Relaxed structures: I-43d Sc4C3(100) on Fm-3m ScN(100)

1 cell of Sc4C3(100) on 5 of ScN(100), with [001] along [01-3]; the film is strained by −1.0% and −1.0% in the plane and +0.7% along its normal. The learned potential PET-MAD placed the film on the substrate, for up to three pairs of terminations. DFT then relaxed up to 6 Å on each side of the interface, with the rest of the substrate held and the rest of the film rigid, and the same atoms of each slab alone.

The interface (39 C, 50 N and 102 Sc atoms), relaxed in r2SCAN+rVV10:
191
Lattice="3.1844 6.3688 0 -6.3688 3.1844 0 0 0 60.48" pbc="T T F"
Sc -1.592 1.591 7.798
N -3.184 3.183 7.771
N 0 3.183 7.771
Sc -4.777 4.775 7.798
Sc -1.592 4.775 7.798
Sc 1.592 4.775 7.798
N -3.184 6.367 7.771
N 0 6.367 7.771
Sc -1.592 7.959 7.798
N -3.184 9.552 7.771
N -1.594 1.591 9.956
Sc -6.366 3.185 9.972
Sc -3.182 3.185 9.972
Sc 0.003 3.185 9.972
N -4.778 4.775 9.956
N -1.594 4.775 9.956
N 1.591 4.775 9.956
Sc -3.182 6.369 9.972
Sc 0.003 6.369 9.972
N -1.594 7.96 9.956
N 0 0 12.191
Sc -1.592 1.592 12.191
N -3.184 3.184 12.191
N 0 3.184 12.191
Sc -4.777 4.777 12.191
Sc -1.592 4.777 12.191
Sc 1.592 4.777 12.191
N -3.184 6.369 12.191
N 0 6.369 12.191
Sc -1.592 7.961 12.191
Sc 0 0 14.442
N -1.592 1.592 14.442
Sc -3.184 3.184 14.442
Sc 0 3.184 14.442
N -4.777 4.777 14.442
N -1.592 4.777 14.442
N 1.592 4.777 14.442
Sc -3.184 6.369 14.442
Sc 0 6.369 14.442
N -1.592 7.961 14.442
N 0 0 16.694
Sc -1.592 1.592 16.694
N -3.184 3.184 16.694
N 0 3.184 16.694
Sc -4.777 4.777 16.694
Sc -1.592 4.777 16.694
Sc 1.592 4.777 16.694
N -3.184 6.369 16.694
N 0 6.369 16.694
Sc -1.592 7.961 16.694
Sc 0 0 18.946
N -1.592 1.592 18.946
Sc -3.184 3.184 18.946
Sc 0 3.184 18.946
N -4.777 4.777 18.946
N -1.592 4.777 18.946
N 1.592 4.777 18.946
Sc -3.184 6.369 18.946
Sc 0 6.369 18.946
N -1.592 7.961 18.946
N 0 0 21.198
Sc -1.592 1.592 21.198
N -3.184 3.184 21.198
N 0 3.184 21.198
Sc -4.777 4.777 21.198
Sc -1.592 4.777 21.198
Sc 1.592 4.777 21.198
N -3.184 6.369 21.198
N 0 6.369 21.198
Sc -1.592 7.961 21.198
Sc 0.002 0.004 23.426
N -1.594 1.591 23.436
Sc -3.184 3.192 23.43
Sc -0.006 3.187 23.431
N -4.77 4.777 23.441
N -1.597 4.779 23.436
N 1.594 4.784 23.416
Sc -3.178 6.367 23.431
Sc 0.002 6.367 23.432
N -1.591 7.964 23.442
N -0.014 3.181 25.649
Sc 1.588 4.76 25.639
Sc -1.595 1.622 25.668
N -6.345 3.196 25.671
N -3.18 3.187 25.705
Sc -4.764 4.795 25.674
Sc -1.614 4.78 25.697
N -3.181 6.367 25.682
N -0.012 6.375 25.675
Sc -1.566 7.954 25.661
N 1.63 4.826 27.751
Sc -3.2 9.504 27.763
N -1.611 1.527 27.907
Sc 0.021 3.27 27.908
Sc 0.03 6.317 27.852
Sc -3.147 6.462 27.929
N -1.604 7.952 27.944
Sc -3.232 3.187 27.98
N -4.769 4.778 27.955
N -1.608 4.859 27.963
Sc -1.574 1.645 30.006
C -0.162 3.161 30.007
Sc -4.754 4.915 30.078
C -3.264 3.157 30.434
Sc -1.661 4.721 30.451
Sc -1.227 7.662 30.742
C -3.311 6.481 30.972
C 0.517 6.272 31.131
Sc 0.707 3.736 31.747
Sc 2.66 5.704 31.729
C 0.193 1.381 32.235
Sc -4.093 3.879 32.637
Sc -1.867 2.171 32.684
C -1.433 4.311 33.018
C -1.393 8.148 33.02
Sc -2.852 6.479 33.248
Sc -0.047 6.032 33.345
C 1.777 4.688 33.809
Sc 0.522 2.891 34.467
Sc 3.065 6.427 34.472
C -1.788 1.522 34.832
C -4.205 4.614 34.825
Sc -2.031 4.173 35.179
Sc -0.766 8.339 35.18
C -1.4 6.256 35.721
Sc 0.681 5.623 36.259
Sc -3.481 6.89 36.258
C 0.222 3.456 36.624
C -3.018 9.057 36.624
Sc -1.233 1.788 36.991
Sc -4.748 4.356 36.99
C -2.992 3.071 37.53
Sc -1.71 4.829 38.069
Sc -1.09 7.682 38.069
C 0.579 6.23 38.436
C -3.378 6.284 38.435
Sc 0.826 3.562 38.802
Sc 2.745 5.765 38.8
C 0.192 1.479 39.343
Sc -1.889 2.114 39.88
Sc -4.095 4.031 39.88
C -1.426 4.28 40.246
C -1.371 8.232 40.246
Sc 0.028 5.948 40.612
Sc -2.825 6.565 40.612
C 1.785 4.663 41.152
Sc 0.502 2.906 41.69
Sc 3.067 6.421 41.691
C -1.786 1.508 42.057
C -4.198 4.637 42.058
Sc -2.031 4.173 42.422
Sc -0.766 8.339 42.423
C -1.4 6.256 42.965
Sc 0.681 5.623 43.502
Sc -3.481 6.89 43.502
C 0.222 3.456 43.867
C -3.018 9.057 43.867
Sc -1.233 1.788 44.234
Sc -4.748 4.356 44.234
C -2.992 3.071 44.774
Sc -1.71 4.829 45.312
Sc -1.09 7.682 45.312
C 0.579 6.23 45.679
C -3.378 6.284 45.678
Sc 0.826 3.562 46.045
Sc 2.745 5.765 46.044
C 0.192 1.479 46.586
Sc -1.889 2.114 47.123
Sc -4.095 4.031 47.124
C -1.383 4.236 47.431
C -1.326 8.247 47.507
Sc -0.013 5.951 47.846
Sc -2.825 6.592 47.839
C 1.825 4.735 48.497
Sc -0.021 0.11 48.904
Sc 0.452 3.019 48.965
C -4.228 4.781 49.225
C -1.685 1.59 49.392
Sc -2.116 4.177 49.605
Sc -0.723 8.256 49.757
C -1.344 6.165 49.874
Sc 0.921 5.687 50.62
Sc -3.28 6.881 50.69
C -2.778 8.998 51.124
C 0.309 3.517 51.274
Sc -4.88 4.578 51.291
Sc -1.473 1.949 51.639
C -2.93 3.673 51.911
C -0.023 6.918 52.232
Sc -1.088 4.928 52.358
Sc -4.349 2.196 52.798

The strained slab of I-43d Sc4C3(100) alone (39 C and 52 Sc atoms), relaxed in r2SCAN+rVV10:
91
Lattice="3.1844 6.3688 0 -6.3688 3.1844 0 0 0 38.4" pbc="T T F"
Sc -2.164 1.806 7.517
C -0.594 2.988 8.108
Sc -5.05 5.003 8.253
C -3.694 3.168 8.467
Sc -2.027 4.664 8.663
C -3.491 6.538 9.06
Sc -1.296 7.558 9.083
C 0.7 6.539 9.241
Sc 0.649 4.055 9.664
Sc 2.788 5.913 9.671
C 0.344 1.526 10.452
Sc -1.708 2.196 10.46
Sc -4.072 3.887 10.785
C -1.54 4.465 10.896
C -1.555 8.189 11.143
Sc -2.991 6.51 11.342
Sc -0.037 6.138 11.48
C 1.688 4.74 11.882
Sc -0.145 0.079 12.499
Sc 0.519 2.882 12.474
C -1.791 1.594 12.807
C -4.144 4.692 12.92
Sc -3.941 1.991 13.226
Sc -2.022 4.194 13.225
C -1.391 6.276 13.767
Sc 0.69 5.644 14.304
Sc -3.472 6.911 14.304
C 0.231 3.476 14.67
C -3.009 9.077 14.669
Sc -1.223 1.809 15.036
Sc -4.739 4.377 15.036
C -2.983 3.092 15.576
Sc -1.701 4.849 16.115
Sc -1.081 7.703 16.114
C -3.369 6.305 16.481
C 0.588 6.25 16.482
Sc 0.835 3.583 16.847
Sc 2.754 5.786 16.846
C 0.201 1.5 17.389
Sc -1.88 2.134 17.926
Sc -4.086 4.052 17.926
C -1.417 4.301 18.291
C -1.361 8.253 18.291
Sc 0.037 5.969 18.658
Sc -2.816 6.585 18.658
C 1.794 4.684 19.198
Sc -0.108 0.073 19.736
Sc 0.512 2.926 19.736
C -1.777 1.528 20.103
C -4.189 4.658 20.103
Sc -3.941 1.991 20.469
Sc -2.022 4.194 20.468
C -1.391 6.276 21.01
Sc 0.69 5.644 21.548
Sc -3.472 6.911 21.547
C 0.231 3.476 21.913
C -3.009 9.077 21.913
Sc -1.223 1.809 22.28
Sc -4.739 4.377 22.279
C -2.983 3.092 22.819
Sc -1.701 4.849 23.358
Sc -1.081 7.703 23.358
C -3.369 6.305 23.724
C 0.588 6.25 23.725
Sc 0.835 3.583 24.09
Sc 2.754 5.786 24.089
C 0.201 1.5 24.632
Sc -1.88 2.134 25.169
Sc -4.086 4.052 25.169
C -1.373 4.256 25.477
C -1.316 8.267 25.553
Sc -0.004 5.971 25.892
Sc -2.815 6.613 25.885
C 1.834 4.755 26.543
Sc -0.012 0.131 26.95
Sc 0.461 3.039 27.011
C -4.219 4.802 27.27
C -1.676 1.61 27.437
Sc -2.107 4.197 27.651
Sc -0.714 8.276 27.802
C -1.335 6.185 27.919
Sc 0.93 5.708 28.665
Sc -3.271 6.902 28.736
C -2.769 9.019 29.17
C 0.318 3.537 29.32
Sc -4.871 4.599 29.337
Sc -1.464 1.97 29.685
C -2.921 3.694 29.956
C -0.013 6.939 30.278
Sc -1.078 4.948 30.404
Sc -4.34 2.217 30.844
